Relaxed crystal structures

AmSiO4 (I41/amd), relaxed in r2SCAN:
{"group": "I4_1/amd", "origin": 2, "cell": {"a": 6.972, "c": 6.191}, "sites": [["Am", "4a", 0, 0.75, 0.125], ["Si", "4b", 0, 0.25, 0.375], ["O", "16h", 0, 0.0725, 0.2031]]}
